Relaxed structures: amorphous Ge53Si47 oxide

A learned potential made each cell by melting and quenching, and DFT then relaxed it at 0 K.

A cell of the glass, with its volume free (Ge18O68Si16), relaxed in r2SCAN+rVV10:
102
Lattice="11.4912 0 0 0 11.4912 0 0 0 11.4912" pbc="T T T"
Ge 6.663 1.532 0.028
Ge 8.083 10.313 0.103
O 3.431 9.866 0.202
O 10.601 11.49 0.521
O 8.616 4.535 0.85
O 4.52 7.414 0.784
Ge 3.021 11.488 0.78
Ge 9.911 5.702 0.916
O 11.471 4.876 1.094
O 6.818 11.356 1.069
Si 3.87 8.801 1.352
O 8.95 9.595 1.449
Ge 0.261 10.453 1.414
O 6.867 2.285 1.624
O 4.392 0.535 1.749
O 5.918 4.941 1.741
O 1.643 11.452 1.843
Ge 7.355 3.95 1.906
Ge 5.607 6.653 1.952
O 7.181 7.356 2.109
O 9.88 6.92 2.183
O 5.101 9.506 2.172
Si 5.611 11.031 2.159
Ge 0.309 3.808 2.45
Ge 8.68 8.179 2.435
O 2.599 8.675 2.355
O 10.537 2.588 2.497
O 1.851 2.954 2.54
O 0.046 9.344 2.737
O 4.535 6.818 3.323
Si 1.388 8.681 3.42
O 8.131 3.846 3.506
O 6.234 11.274 3.591
O 8.655 0.983 3.798
Ge 9.339 2.592 3.783
O 3.801 4.328 3.861
O 1.179 7.158 3.864
Ge 2.776 2.94 4.05
O 0.154 4.66 3.969
O 8.817 8.913 3.994
O 3.93 1.651 4.339
Si 4.357 5.698 4.471
Si 7.33 0.456 4.552
O 0.639 0.618 4.708
O 1.639 9.582 4.744
Ge 0.343 6.083 4.933
O 5.835 5.572 5.128
O 6.558 1.73 5.202
O 10.244 6.674 5.246
O 10.183 2.769 5.317
O 6.728 8.175 5.343
Si 8.023 9.172 5.379
O 1.714 3.04 5.471
Si 4.981 1.686 5.598
O 3.331 6.253 5.572
O 7.71 10.747 5.576
Si 1.118 10.826 5.611
Ge 0.262 2.069 5.671
Si 6.47 6.729 6.069
O 4.874 0.329 6.457
O 4.595 2.978 6.47
O 1.035 5.833 6.535
O 7.869 6.11 6.578
O 8.956 8.718 6.635
O 11.348 10.515 6.609
O 2.337 11.293 6.558
Ge 9.368 7.013 6.697
Si 2.593 5.982 6.986
O 4.106 9.376 6.987
O 5.399 7.034 7.231
Si 3.763 10.931 7.208
O 0.07 1.561 7.336
Si 10.926 0.116 7.753
O 3.187 4.705 7.776
O 9.326 0.222 7.909
Si 4.333 3.587 7.943
O 2.885 7.266 7.945
Si 4.312 8.042 7.874
O 10.064 6.543 8.212
O 7.319 1.996 8.398
O 5.754 4.146 8.491
O 6.905 10.392 8.55
Ge 7.862 0.36 8.807
O 3.745 11.32 8.771
O 3.798 2.46 8.965
O 8.277 4.555 9.13
O 7.552 7.398 9.127
Si 7.072 3.46 9.157
O 0.097 11.177 9.169
O 4.948 8.472 9.298
Ge 8.816 6.205 9.412
Ge 6.641 8.86 9.477
Si 3.918 1.078 9.776
O 9.231 9.848 10.229
Ge 10.846 10.437 10.539
O 8.023 0.543 10.638
O 5.325 0.879 10.56
O 6.817 3.105 10.711
O 2.747 1.038 10.911
O 9.72 6.516 10.876
O 6.793 9.208 11.161
O 0.51 9.444 11.429

A cell of the glass, with its volume free (Ge18O68Si16), relaxed in r2SCAN+rVV10:
102
Lattice="11.4584 0 0 0 11.4584 0 0 0 11.4584" pbc="T T T"
O 3.946 7.43 0.208
Si 2.65 6.52 0.426
Ge 9.738 6.414 0.469
Ge 10.492 1.818 0.703
O 4.608 2.9 0.654
O 10.111 8.081 0.721
O 8.966 0.974 0.829
O 2.916 4.989 0.855
O 4.977 9.733 0.987
O 2.989 0.062 1.099
Si 10.557 9.574 1.125
Ge 2.001 1.467 1.305
O 0.33 1.015 1.599
O 10.092 3.285 1.562
Si 3.647 3.78 1.64
O 1.767 7.234 1.572
O 0.548 9.532 1.814
O 9.232 5.835 2.013
Si 3.944 10.535 1.981
Si 8.633 0.157 2.217
O 9.549 10.281 2.176
O 7.277 3.372 2.318
O 7.058 11.309 2.316
O 2.647 2.705 2.362
Si 1.635 8.561 2.498
O 3.003 9.386 2.641
Ge 8.918 2.979 2.836
O 4.551 4.498 2.757
O 4.708 11.434 3.088
O 9.007 1.295 3.37
Ge 6.111 4.141 3.381
Si 9.866 5.623 3.484
O 0.024 5.73 3.472
O 6.58 5.773 3.785
Ge 6.237 10.818 3.838
O 9.402 4.159 4.025
O 1.166 8.038 3.963
O 7.868 10.073 4.35
Si 0.923 6.542 4.547
O 9.166 6.707 4.479
O 5.764 2.944 4.623
O 5.198 9.594 4.634
O 2.353 5.898 4.987
Ge 7.555 6.406 5.073
O 6.79 0.471 5.573
O 9.883 0.218 5.85
O 7.035 7.873 5.803
Ge 8.37 10.832 5.808
Ge 6.681 2.262 5.918
O 8.349 2.767 5.946
O 0.021 6.53 5.893
Ge 5.469 8.577 6.003
O 4.34 7.278 6.06
O 7.352 5.224 6.36
Si 3.129 6.282 6.379
O 1.083 0.25 6.64
O 3.223 2.161 7.052
O 3.719 4.937 7.064
O 8.554 9.706 7.127
Ge 10.921 0.565 7.228
O 2.063 7.105 7.333
Si 0.426 7.156 7.323
O 5.888 2.835 7.375
O 11.078 8.581 7.405
O 10.7 2.301 7.523
O 5.558 9.507 7.472
Ge 9.03 2.8 7.566
O 8.976 7.076 7.575
Ge 2.384 0.774 7.694
Ge 4.258 3.417 7.706
Si 9.488 8.578 7.845
Ge 7.983 5.701 7.914
O 8.1 1.39 8.118
O 3.371 10.861 8.065
O 8.865 4.279 8.483
O 11.333 6.271 8.561
Si 4.799 10.333 8.635
O 10.495 11.192 8.696
O 6.66 6.163 8.948
O 5.649 0.198 9.056
O 1.452 1.262 9.072
O 1.084 3.922 9.349
O 4.304 3.559 9.445
O 9.4 8.928 9.424
Ge 7.165 0.914 9.525
Ge 0.611 5.501 9.916
O 4.568 9.351 9.896
Si 9.649 10.474 9.872
Si 0.97 2.458 10.025
O 8.175 11.108 10.167
O 1.94 6.491 10.425
O 10.887 2.152 10.5
O 6.844 2.359 10.458
Si 6.845 6.326 10.57
Ge 5.499 3.457 10.734
O 8.437 6.21 10.806
O 6.363 7.785 11.091
O 6.047 5.061 11.217
O 10.572 10.456 11.208
O 1.942 2.425 11.305
O 11.013 5.411 11.299
Si 4.966 8.606 11.279

A cell of the glass, with its volume free (Ge18O68Si16), relaxed in r2SCAN+rVV10:
102
Lattice="11.4578 0 0 0 11.4578 0 0 0 11.4578" pbc="T T T"
Ge 0.441 3.623 0.091
O 4.613 4.282 0.294
Ge 9.206 7.944 0.267
Si 3.184 5.065 0.45
O 5.944 1.947 0.645
O 0.157 5.228 0.827
Si 7.513 2.054 0.975
O 7.762 7.326 1.028
Si 6.28 7.977 0.982
O 11.089 11.127 0.961
O 6.344 9.622 1.065
Ge 7.924 10.367 1.176
O 11.304 2.597 1.438
O 10.528 7.717 1.357
O 7.972 0.596 1.501
O 2.922 5.229 2.049
Ge 10.834 6.129 2.044
Ge 0.096 0.966 2.052
O 7.939 3.153 2.082
O 1.839 0.678 2.24
O 5.498 7.483 2.302
O 9.285 5.435 2.506
O 8.805 9.723 2.503
O 3.544 2.758 2.692
Si 8.726 4.085 3.175
Si 3.648 4.305 3.19
Si 2.732 1.494 3.327
O 5.159 4.907 3.349
O 0.458 6.496 3.349
O 10.5 0.651 3.45
O 9.997 3.31 3.827
Ge 5.243 6.605 3.764
O 3.812 0.559 4.121
O 10.915 8.896 4.122
Ge 9.277 9.398 4.095
O 1.555 2.091 4.281
O 3.68 7.134 4.293
O 7.722 4.437 4.425
O 8.338 7.991 4.538
Si 0.176 7.522 4.568
Ge 9.868 1.783 4.667
O 2.982 4.369 4.656
O 5.68 2.516 4.846
O 6.152 6.804 5.241
O 1.515 8.078 5.232
Ge 5.076 0.936 5.273
O 9.02 10.665 5.285
O 6.292 11.153 5.321
O 8.272 1.858 5.461
Ge 7.119 3.236 5.549
O 10.815 6.591 5.62
Si 2.903 7.412 5.668
Si 7.432 7.597 5.819
Ge 1.153 1.991 5.967
O 10.896 1.733 6.083
Si 2.806 4.499 6.257
Ge 7.603 10.593 6.344
O 1.968 0.553 6.524
O 2.564 6.072 6.542
O 3.674 8.463 6.618
O 1.569 3.527 6.694
O 7.08 8.949 6.657
O 8.256 6.604 6.817
O 4.521 1.072 6.922
O 4.096 4.015 7.089
Ge 9.964 6.835 7.09
O 6.81 3.871 7.167
Si 3.167 0.537 7.62
O 10.161 8.459 7.695
O 11.082 10.976 7.76
O 8.128 11.28 7.872
O 1.531 8.694 8.118
Si 3.141 8.953 8.07
Ge 5.402 4.199 8.22
O 3.43 10.528 8.228
O 9.447 2.171 8.323
O 10.513 5.682 8.275
Ge 9.706 0.413 8.416
Ge 11.436 9.372 8.45
O 2.708 1.552 8.772
O 5.179 5.754 9.042
O 3.923 8.115 9.182
O 5.428 2.913 9.428
O 8.293 4.646 9.403
Ge 9.021 3.063 9.732
Si 9.69 5.488 9.651
Si 4.54 6.898 10.038
O 10.104 0.323 10.125
Si 2.068 1.393 10.249
O 11.255 9.424 10.206
O 0.724 2.279 10.392
O 10.415 4.124 10.383
O 9.519 6.893 10.356
O 1.424 11.363 10.455
Si 11.336 10.946 10.831
O 8.286 2.277 11.033
O 3.34 6.405 11.023
O 5.653 7.52 11.028
Ge 4.77 2.693 11.061
O 3.364 1.657 11.214
O 2.102 4.128 11.194
O 8.815 9.609 11.29

A cell of the glass, with its volume free (Ge18O68Si16), relaxed in r2SCAN+rVV10:
102
Lattice="11.7173 0 0 0 11.7173 0 0 0 11.7173" pbc="T T T"
O 6.486 5.089 0.306
Si 1.339 2.885 0.446
O 3.126 8.98 0.465
Ge 11.161 10.664 0.494
O 2.344 4.148 0.71
Ge 10.642 6.273 0.696
O 5.583 9.992 0.674
O 10.858 0.625 0.77
O 11.568 3.231 1.05
O 1.922 1.612 1.275
Si 4.171 9.772 1.415
O 0.159 7.127 1.536
O 9.522 5.454 1.767
O 3.704 11.279 1.794
Ge 10.761 1.931 1.918
Si 6.254 4.858 1.901
O 10.887 9.697 1.921
O 9.061 2.042 2.161
O 4.697 4.624 2.244
Ge 2.972 4.71 2.248
Ge 2.374 0.413 2.452
O 7.068 3.595 2.464
O 2.622 6.381 2.621
O 6.897 6.118 2.714
O 4.397 8.898 2.742
O 1.06 11.096 2.866
Ge 8.599 6.332 2.995
Ge 1.026 6.939 3.018
O 8.95 8.055 2.988
Si 7.827 2.366 3.145
Si 0.152 9.825 3.22
O 6.723 1.174 3.266
O 11.556 1.91 3.476
O 7.908 10.63 3.525
O 2.123 3.931 3.558
O 1.142 8.58 3.562
O 2.626 1.265 3.963
O 0.061 5.905 4.042
Ge 1.364 2.481 4.157
Ge 8.073 9.02 4.159
Si 5.078 9.15 4.176
Si 6.78 11.591 4.222
O 6.474 8.35 4.359
O 5.393 10.754 4.354
O 10.957 10.038 4.536
O 9.149 5.881 4.59
O 8.42 2.64 4.651
Si 10.65 6.036 5.214
O 4.039 8.558 5.249
O 7.297 0.294 5.712
O 0.89 2.727 5.8
O 8.722 9.07 5.789
O 10.946 7.447 5.985
Ge 10.463 9.129 5.954
Ge 8.416 1.596 6.069
O 10.779 4.739 6.179
O 10.009 0.974 6.474
O 1.538 5.122 6.637
Si 0.392 3.981 6.694
O 5.075 2.133 6.808
Si 4.05 8.231 6.819
O 5.314 7.286 7.242
O 2.693 7.425 7.222
O 11.033 10.066 7.313
O 7.902 2.497 7.475
O 6.445 4.843 7.453
O 4.102 9.661 7.545
Ge 6.29 3.117 7.702
O 3.89 5.138 7.749
Si 2.463 5.887 7.689
Ge 10.484 11.67 7.822
Si 5.318 5.862 8.024
O 2.562 2.012 8.193
O 0.129 3.407 8.189
Ge 4.259 1.694 8.349
O 0.086 0.617 8.767
O 9.073 11.404 8.834
O 10.861 6.898 8.938
O 4.479 0.102 8.998
Ge 0.996 2.099 8.958
Si 4.16 10.244 9.041
O 5.416 2.754 9.23
O 1.823 5.801 9.171
O 8.787 8.766 9.151
O 5.404 6.102 9.625
O 8.17 5.999 9.8
Ge 9.384 7.271 9.816
O 5.332 9.451 9.818
O 2.746 9.953 9.76
Si 8.922 10.206 9.923
Ge 0.521 6.566 9.989
O 1.279 2.505 10.609
O 1.126 8.049 10.671
Ge 6.707 6.256 10.755
O 10.238 10.164 10.845
O 7.589 10.382 10.814
Si 2.006 9.34 11.056
Si 6.324 9.414 11.089
O 11.573 5.431 11.167
O 6.756 7.877 11.399
O 9.734 7.488 11.531
O 1.097 10.52 11.685

A cell of the glass, with its volume free (Ge18O68Si16), relaxed in r2SCAN+rVV10:
102
Lattice="11.4606 0 0 0 11.4606 0 0 0 11.4606" pbc="T T T"
O 10.224 8.681 0.105
Ge 6.233 10.185 0.086
O 1.689 3.268 0.305
Si 9.343 7.305 0.352
O 0.181 0.735 0.464
O 10.483 6.167 0.642
O 8.275 4.532 0.683
Ge 3.264 2.636 0.859
O 4.755 10.399 0.977
Ge 0.623 6.782 1.085
Ge 3.139 10.977 1.212
O 7.522 10.01 1.264
Si 3.419 5.403 1.447
O 8.393 7.498 1.633
O 1.855 5.73 1.705
O 3.086 1.173 1.764
O 3.747 3.892 1.957
Si 8.355 3.834 2.127
O 7.864 2.263 2.33
O 4.385 6.353 2.302
Si 7.577 8.745 2.275
O 9.949 3.818 2.518
O 0.33 7.821 2.496
O 6.049 8.299 2.493
O 2.318 10.178 2.532
O 7.354 4.701 3.036
Si 5.165 7.274 3.363
O 10.874 1.481 3.619
O 8.289 9.121 3.661
Si 10.393 3.001 3.84
Si 7.765 1.803 3.895
O 8.015 0.241 4.188
Ge 0.682 7.626 4.214
O 4.055 8.047 4.25
Ge 2.177 10.453 4.262
O 10.354 10.52 4.449
O 6.344 2.279 4.525
O 0.147 3.766 4.53
O 1.503 6.087 4.539
O 6.145 6.599 4.46
O 8.943 2.761 4.63
Ge 7.379 5.41 4.609
Si 8.76 10.308 4.626
O 9.04 5.876 4.795
Si 11.059 0.454 4.874
O 1.587 8.933 4.894
O 1.193 0.233 4.987
O 3.724 10.682 5.053
O 10.706 7.721 5.253
Si 0.981 4.819 5.419
Ge 4.398 9.154 5.559
O 6.111 9.339 5.677
Si 10.033 6.428 5.949
Si 6.334 2.952 6.014
O 6.918 4.466 5.985
O 10.316 0.97 6.239
O 2.122 3.997 6.21
O 8.489 9.927 6.186
O 11.299 5.463 6.388
O 4.802 3.053 6.554
O 4.087 5.913 6.572
O 7.444 2.037 6.802
Si 7.091 9.576 6.941
Ge 3.641 4.27 7.032
Ge 9.178 1.904 7.216
O 3.854 8.706 7.166
O 10.086 3.38 7.398
O 9.254 6.319 7.376
Ge 3.632 7.109 7.788
O 6.554 10.822 7.817
O 7.111 8.217 7.872
O 1.94 6.896 8.159
Ge 9.898 4.912 8.266
O 8.776 1.057 8.728
O 3.411 4.349 8.792
O 10.957 8.01 8.841
Ge 7.06 0.599 8.934
O 5.83 1.873 8.897
O 11.329 5.269 9.244
O 4.598 6.7 9.198
O 8.514 4.524 9.275
Ge 0.682 6.83 9.354
O 8.732 9.679 9.443
Ge 7.573 8.324 9.56
O 0.04 10.522 9.737
O 1.184 1.405 9.778
Si 4.348 5.223 9.843
Ge 10.364 9.258 9.907
O 5.711 4.364 9.99
Si 5.817 2.758 10.259
O 8.469 7.067 10.433
Si 0.95 0.012 10.643
O 6.706 0.04 10.558
O 6.189 8.722 10.559
Ge 8.659 3.606 10.723
O 10.311 3.046 10.816
O 7.319 2.495 10.858
O 1.281 7.272 10.963
Ge 0.379 2.32 11.101
O 4.544 2.314 11.168
O 2.282 10.699 11.167
O 3.694 5.431 11.301

A cell of the glass, with its volume free (Ge18O68Si16), relaxed in r2SCAN+rVV10:
102
Lattice="11.6291 0 0 0 11.6291 0 0 0 11.6291" pbc="T T T"
O 11.595 6.048 0.211
Ge 10.502 7.419 0.214
Si 7.369 7.787 0.242
O 8.799 7.002 0.308
O 3.646 2.663 0.409
O 3.796 8.251 1.074
Ge 5.148 7.143 1.202
Si 8.813 2.554 1.252
O 8.151 4.084 1.362
O 2.819 10.637 1.44
O 11.044 8.448 1.515
O 6.667 7.955 1.748
O 7.803 1.427 1.864
O 9.702 11.071 2.018
O 4.476 5.824 2.155
Si 3.346 9.319 2.229
O 10.06 2.871 2.31
Ge 10.302 9.543 2.628
Ge 9.283 4.432 2.699
O 10.277 5.839 2.843
Ge 8.438 0.24 2.964
O 2.226 8.734 3.231
O 4.634 9.514 3.213
O 8.972 8.684 3.361
O 7.326 10.693 3.601
Si 4.589 5.625 3.783
O 11.442 9.99 3.884
O 6.036 4.944 3.958
O 8.554 4.364 4.266
O 0.294 7.212 4.278
O 8.93 1.02 4.433
Si 10.687 6.221 4.396
O 4.429 7.103 4.443
Ge 0.972 8.797 4.409
Si 7.881 9.355 4.362
Si 5.028 8.604 4.515
O 3.552 4.642 4.556
O 6.622 8.399 4.64
O 0.108 1.148 4.849
Si 7.109 4.315 4.965
O 11.171 4.872 5.161
O 9.429 6.852 5.211
O 2.577 11.495 5.21
O 6.887 2.757 5.306
O 5.243 0.518 5.466
Ge 10.159 1.258 5.585
O 2.209 2.707 5.685
O 4.452 9.374 5.826
O 8.55 9.694 5.802
Ge 1.529 1.117 5.855
Si 3.278 3.876 5.979
O 1.343 9.025 6.104
Ge 4.032 11.036 6.075
Ge 5.767 1.939 6.329
O 9.916 2.82 6.297
O 7.15 5.28 6.277
Si 10.682 4.195 6.557
Ge 8.567 6.228 6.616
O 4.587 3.183 6.653
O 10.039 0.23 7.013
O 2.836 4.99 7.088
O 10.576 8.789 7.226
Si 8.974 9.055 7.233
O 0.663 6.769 7.317
O 9.701 5.176 7.405
Si 0.51 8.375 7.357
O 1.152 0.657 7.509
O 0.336 3.949 7.507
O 8.184 7.645 7.516
O 6.42 1.271 7.793
O 3.734 11.351 7.767
Ge 1.357 5.297 7.937
Ge 11.223 0.488 8.288
O 8.516 9.983 8.459
O 1.087 8.963 8.76
O 8.451 2.778 8.916
O 5.761 9.923 9.182
Ge 7.062 1.776 9.343
O 11.165 1.895 9.307
Ge 4.423 11.024 9.32
O 11.011 10.824 9.412
O 2.889 2.594 9.724
O 1.379 5.403 9.677
Ge 7.396 10.267 9.741
Ge 9.851 2.826 9.936
Si 0.147 9.523 9.978
O 7.69 0.324 10.146
O 5.079 0.8 10.145
O 6.087 3.087 10.138
O 10.522 4.407 10.194
O 10.727 8.346 10.371
O 3.205 10.52 10.423
Ge 4.509 2.438 10.496
Si 0.334 4.849 10.804
O 7.645 9.208 11.118
Si 2.184 2.438 11.242
O 6.059 6.897 11.299
O 0.933 9.981 11.318
O 9.316 2.122 11.438
O 1.722 0.9 11.524
O 1.045 3.552 11.523
Si 2.189 10.963 11.603
